Relaxed structures: monolayer Bi2Te3 on ZrC(100)

The learned potential PET-MAD placed the sheet on the contact. DFT then relaxed the sheet and the contact's outer planes.

The sheet on a slab of the contact (Bi20C60Te30Zr60), relaxed in r2SCAN+rVV10:
170
Lattice="0 7.5726 0 -21.8603 0 0 0 0 31.8383" pbc="T T F"
C -14.574 0 7.044
C -7.287 0 7.044
C 0 0 7.044
C -18.946 1.514 7.044
C -11.659 1.514 7.044
C -4.372 1.514 7.044
C -16.031 3.029 7.044
C -8.744 3.029 7.044
C -1.457 3.029 7.044
C -20.403 4.544 7.044
C -13.116 4.544 7.044
C -5.829 4.544 7.044
C -17.488 6.058 7.044
C -10.202 6.058 7.044
C -2.915 6.058 7.044
Zr -16.76 0.757 7.094
Zr -9.473 0.757 7.094
Zr -2.186 0.757 7.094
Zr -21.132 2.272 7.094
Zr -13.845 2.272 7.094
Zr -6.558 2.272 7.094
Zr -18.217 3.786 7.094
Zr -10.93 3.786 7.094
Zr -3.643 3.786 7.094
Zr -15.302 5.301 7.094
Zr -8.016 5.301 7.094
Zr -0.729 5.301 7.094
Zr -19.674 6.815 7.094
Zr -12.387 6.815 7.094
Zr -5.101 6.815 7.094
C -16.76 0.757 9.35
C -9.473 0.757 9.35
C -2.186 0.757 9.35
C -21.132 2.272 9.35
C -13.845 2.272 9.35
C -6.558 2.272 9.35
C -18.217 3.786 9.35
C -10.93 3.786 9.35
C -3.643 3.786 9.35
C -15.302 5.301 9.35
C -8.016 5.301 9.35
C -0.729 5.301 9.35
C -19.674 6.815 9.35
C -12.387 6.815 9.35
C -5.101 6.815 9.35
Zr -14.574 0 9.38
Zr -7.287 0 9.38
Zr 0 0 9.38
Zr -18.946 1.514 9.38
Zr -11.659 1.514 9.38
Zr -4.372 1.514 9.38
Zr -16.031 3.029 9.38
Zr -8.744 3.029 9.38
Zr -1.457 3.029 9.38
Zr -20.403 4.544 9.38
Zr -13.116 4.544 9.38
Zr -5.829 4.544 9.38
Zr -17.488 6.058 9.38
Zr -10.202 6.058 9.38
Zr -2.915 6.058 9.38
C -14.574 0 11.728
C -7.287 0 11.728
C 0 0 11.728
Zr -16.76 0.757 11.707
Zr -9.473 0.757 11.707
Zr -2.186 0.757 11.707
C -18.946 1.514 11.728
C -11.659 1.514 11.728
C -4.372 1.514 11.728
Zr -21.132 2.272 11.707
Zr -13.845 2.272 11.707
Zr -6.558 2.272 11.707
C -16.031 3.029 11.728
C -8.744 3.029 11.728
C -1.457 3.029 11.728
Zr -18.217 3.786 11.707
Zr -10.93 3.786 11.707
Zr -3.643 3.786 11.707
C -20.403 4.544 11.728
C -13.116 4.544 11.728
C -5.829 4.544 11.728
Zr -15.302 5.301 11.707
Zr -8.016 5.301 11.707
Zr -0.729 5.301 11.707
C -17.488 6.058 11.728
C -10.202 6.058 11.728
C -2.915 6.058 11.728
Zr -19.674 6.815 11.707
Zr -12.387 6.815 11.707
Zr -5.101 6.815 11.707
Zr -21.857 0.004 13.989
C -16.76 0.732 14.014
C -9.482 0.745 14.03
C -2.176 0.78 14.029
Zr -18.943 1.514 13.996
Zr -11.662 1.516 14.01
Zr -4.373 1.517 14.022
C -21.097 2.28 14.008
C -13.876 2.252 14.012
C -6.558 2.27 14.03
Zr -16.037 3.03 14.008
Zr -8.746 3.025 14.025
Zr -1.452 3.03 14.02
C -18.225 3.821 14.01
C -10.94 3.775 14.027
C -3.63 3.812 14.025
Zr -20.398 4.547 14.005
Zr -13.118 4.538 13.995
Zr -5.829 4.546 14.004
C -15.309 5.25 14.009
C -8.025 5.29 14.027
C -0.709 5.311 14.027
Zr -17.488 6.06 13.992
Zr -10.209 6.057 14.025
Zr -2.91 6.061 14.022
C -12.408 6.808 14.027
C -5.087 6.825 14.022
C -19.663 6.863 13.998
Zr -14.578 7.567 14.013
Zr -7.288 7.567 14.015
Te -17.478 2.407 16.989
Te -0.209 2.424 17.021
Te -13.088 2.455 17.009
Te -19.808 6.089 16.982
Te -15.304 6.296 16.993
Te -4.494 2.469 17.115
Te -10.908 6.307 17.147
Te -6.668 6.32 17.097
Te -2.304 6.264 17.141
Te -8.776 2.575 17.185
Bi -17.6 4.895 18.745
Bi -19.752 1.094 18.818
Bi -15.34 1.14 18.777
Bi -2.309 1.248 18.837
Bi -0.084 4.893 18.813
Bi -13.131 4.987 18.814
Bi -10.992 1.322 18.892
Bi -6.604 1.251 18.89
Bi -8.787 5.094 18.89
Bi -4.457 5.077 18.892
Te -19.719 3.656 20.718
Te -17.564 7.512 20.731
Te -15.345 3.764 20.846
Te -0.051 7.498 20.788
Te -2.312 3.726 20.892
Te -10.996 3.765 20.918
Te -13.151 7.513 20.873
Te -4.477 7.483 20.936
Te -6.625 3.727 20.996
Te -8.807 7.554 21.014
Bi -17.502 2.431 22.87
Bi -0.083 2.41 22.902
Bi -13.19 2.479 22.915
Bi -19.734 6.218 22.878
Bi -15.335 6.211 22.896
Bi -8.816 2.511 23.022
Bi -4.469 2.505 22.984
Bi -2.268 6.235 22.969
Bi -10.988 6.31 22.999
Bi -6.67 6.294 22.987
Te -19.715 1.157 24.562
Te -15.394 1.207 24.613
Te -17.562 4.959 24.575
Te -0.017 4.951 24.597
Te -11.051 1.235 24.705
Te -6.631 1.235 24.73
Te -2.198 1.191 24.656
Te -13.236 4.998 24.656
Te -8.841 5.03 24.743
Te -4.396 4.998 24.698

The sheet on a slab of the contact (Bi20C75Te30Zr75), relaxed in r2SCAN+rVV10:
200
Lattice="0 7.5726 0 -21.8603 0 0 0 0 34.2069" pbc="T T F"
C -16.76 0.757 7.045
C -9.473 0.757 7.045
C -2.186 0.757 7.045
C -21.132 2.272 7.045
C -13.845 2.272 7.045
C -6.558 2.272 7.045
C -18.217 3.786 7.045
C -10.93 3.786 7.045
C -3.643 3.786 7.045
C -15.302 5.301 7.045
C -8.016 5.301 7.045
C -0.729 5.301 7.045
C -19.674 6.815 7.045
C -12.387 6.815 7.045
C -5.101 6.815 7.045
Zr -14.574 0 7.1
Zr -7.287 0 7.1
Zr 0 0 7.1
Zr -18.946 1.514 7.1
Zr -11.659 1.514 7.1
Zr -4.372 1.514 7.1
Zr -16.031 3.029 7.1
Zr -8.744 3.029 7.1
Zr -1.457 3.029 7.1
Zr -20.403 4.544 7.1
Zr -13.116 4.544 7.1
Zr -5.829 4.544 7.1
Zr -17.488 6.058 7.1
Zr -10.202 6.058 7.1
Zr -2.915 6.058 7.1
C -14.574 0 9.351
C -7.287 0 9.351
C 0 0 9.351
Zr -16.76 0.757 9.386
Zr -9.473 0.757 9.386
Zr -2.186 0.757 9.386
C -18.946 1.514 9.351
C -11.659 1.514 9.351
C -4.372 1.514 9.351
Zr -21.132 2.272 9.386
Zr -13.845 2.272 9.386
Zr -6.558 2.272 9.386
C -16.031 3.029 9.351
C -8.744 3.029 9.351
C -1.457 3.029 9.351
Zr -18.217 3.786 9.386
Zr -10.93 3.786 9.386
Zr -3.643 3.786 9.386
C -20.403 4.544 9.351
C -13.116 4.544 9.351
C -5.829 4.544 9.351
Zr -15.302 5.301 9.386
Zr -8.016 5.301 9.386
Zr -0.729 5.301 9.386
C -17.488 6.058 9.351
C -10.202 6.058 9.351
C -2.915 6.058 9.351
Zr -19.674 6.815 9.386
Zr -12.387 6.815 9.386
Zr -5.101 6.815 9.386
Zr -14.574 0 11.726
Zr -7.287 0 11.726
Zr 0 0 11.726
C -16.76 0.757 11.72
C -9.473 0.757 11.72
C -2.186 0.757 11.72
Zr -18.946 1.514 11.726
Zr -11.659 1.514 11.726
Zr -4.372 1.514 11.726
C -21.132 2.272 11.72
C -13.845 2.272 11.72
C -6.558 2.272 11.72
Zr -16.031 3.029 11.726
Zr -8.744 3.029 11.726
Zr -1.457 3.029 11.726
C -18.217 3.786 11.72
C -10.93 3.786 11.72
C -3.643 3.786 11.72
Zr -20.403 4.544 11.726
Zr -13.116 4.544 11.726
Zr -5.829 4.544 11.726
C -15.302 5.301 11.72
C -8.016 5.301 11.72
C -0.729 5.301 11.72
Zr -17.488 6.058 11.726
Zr -10.202 6.058 11.726
Zr -2.915 6.058 11.726
C -19.674 6.815 11.72
C -12.387 6.815 11.72
C -5.101 6.815 11.72
C -14.574 0 14.094
C -7.287 0 14.094
C 0 0 14.094
Zr -16.76 0.757 14.065
Zr -9.473 0.757 14.065
Zr -2.186 0.757 14.065
C -18.946 1.514 14.094
C -11.659 1.514 14.094
C -4.372 1.514 14.094
Zr -21.132 2.272 14.065
Zr -13.845 2.272 14.065
Zr -6.558 2.272 14.065
C -16.031 3.029 14.094
C -8.744 3.029 14.094
C -1.457 3.029 14.094
Zr -18.217 3.786 14.065
Zr -10.93 3.786 14.065
Zr -3.643 3.786 14.065
C -20.403 4.544 14.094
C -13.116 4.544 14.094
C -5.829 4.544 14.094
Zr -15.302 5.301 14.065
Zr -8.016 5.301 14.065
Zr -0.729 5.301 14.065
C -17.488 6.058 14.094
C -10.202 6.058 14.094
C -2.915 6.058 14.094
Zr -19.674 6.815 14.065
Zr -12.387 6.815 14.065
Zr -5.101 6.815 14.065
Zr -10.198 6.063 16.347
Zr -14.574 0.004 16.379
Zr -7.284 0.001 16.355
Zr -0.003 0.001 16.367
C -2.215 0.74 16.374
C -16.76 0.754 16.393
C -9.44 0.76 16.371
Zr -18.948 1.511 16.383
Zr -11.653 1.516 16.378
Zr -4.379 1.515 16.366
C -21.141 2.262 16.39
C -13.832 2.296 16.387
C -6.567 2.305 16.373
Zr -16.03 3.031 16.362
Zr -8.739 3.035 16.362
Zr -1.46 3.022 16.353
C -3.65 3.74 16.373
C -18.226 3.775 16.39
C -10.911 3.794 16.39
Zr -20.411 4.542 16.383
Zr -13.112 4.547 16.38
Zr -5.829 4.545 16.35
C -15.288 5.308 16.385
C -8.005 5.343 16.361
C -0.75 5.296 16.39
Zr -17.488 6.053 16.375
Zr -2.919 6.051 16.371
C -19.684 6.804 16.392
C -12.378 6.837 16.393
C -5.101 6.793 16.378
Te -8.158 4.611 19.342
Te -10.412 0.942 19.386
Te -5.83 0.923 19.356
Te -1.444 0.972 19.376
Te -3.657 4.808 19.365
Te -14.703 0.981 19.473
Te -18.986 1.085 19.548
Te -21.12 4.817 19.507
Te -16.878 4.835 19.46
Te -12.511 4.777 19.502
Bi -5.952 3.417 21.114
Bi -3.693 7.232 21.143
Bi -10.292 3.41 21.175
Bi -1.483 3.501 21.18
Bi -8.102 7.182 21.185
Bi -12.518 7.335 21.198
Bi -18.998 3.606 21.251
Bi -14.663 3.586 21.254
Bi -16.813 7.334 21.251
Bi -21.202 7.406 21.254
Te -8.069 2.173 23.088
Te -5.914 6.027 23.101
Te -3.697 2.279 23.21
Te -10.262 6.015 23.157
Te -1.501 6.027 23.241
Te -12.521 2.24 23.255
Te -21.205 2.277 23.28
Te -14.683 5.996 23.296
Te -16.833 2.241 23.358
Te -19.018 6.067 23.374
Bi -5.854 0.948 25.237
Bi -8.086 4.733 25.244
Bi -10.292 0.924 25.269
Bi -14.679 1.019 25.345
Bi -1.54 0.993 25.279
Bi -12.477 4.749 25.333
Bi -3.684 4.728 25.262
Bi -16.879 4.808 25.348
Bi -19.024 1.026 25.383
Bi -21.199 4.824 25.359
Te -5.911 3.475 26.942
Te -8.065 7.245 26.93
Te -10.229 3.467 26.965
Te -1.584 3.513 27.02
Te -12.409 7.277 27.022
Te -3.743 7.295 26.979
Te -19.048 3.544 27.105
Te -14.607 3.511 27.062
Te -21.259 7.322 27.067
Te -16.84 7.321 27.092
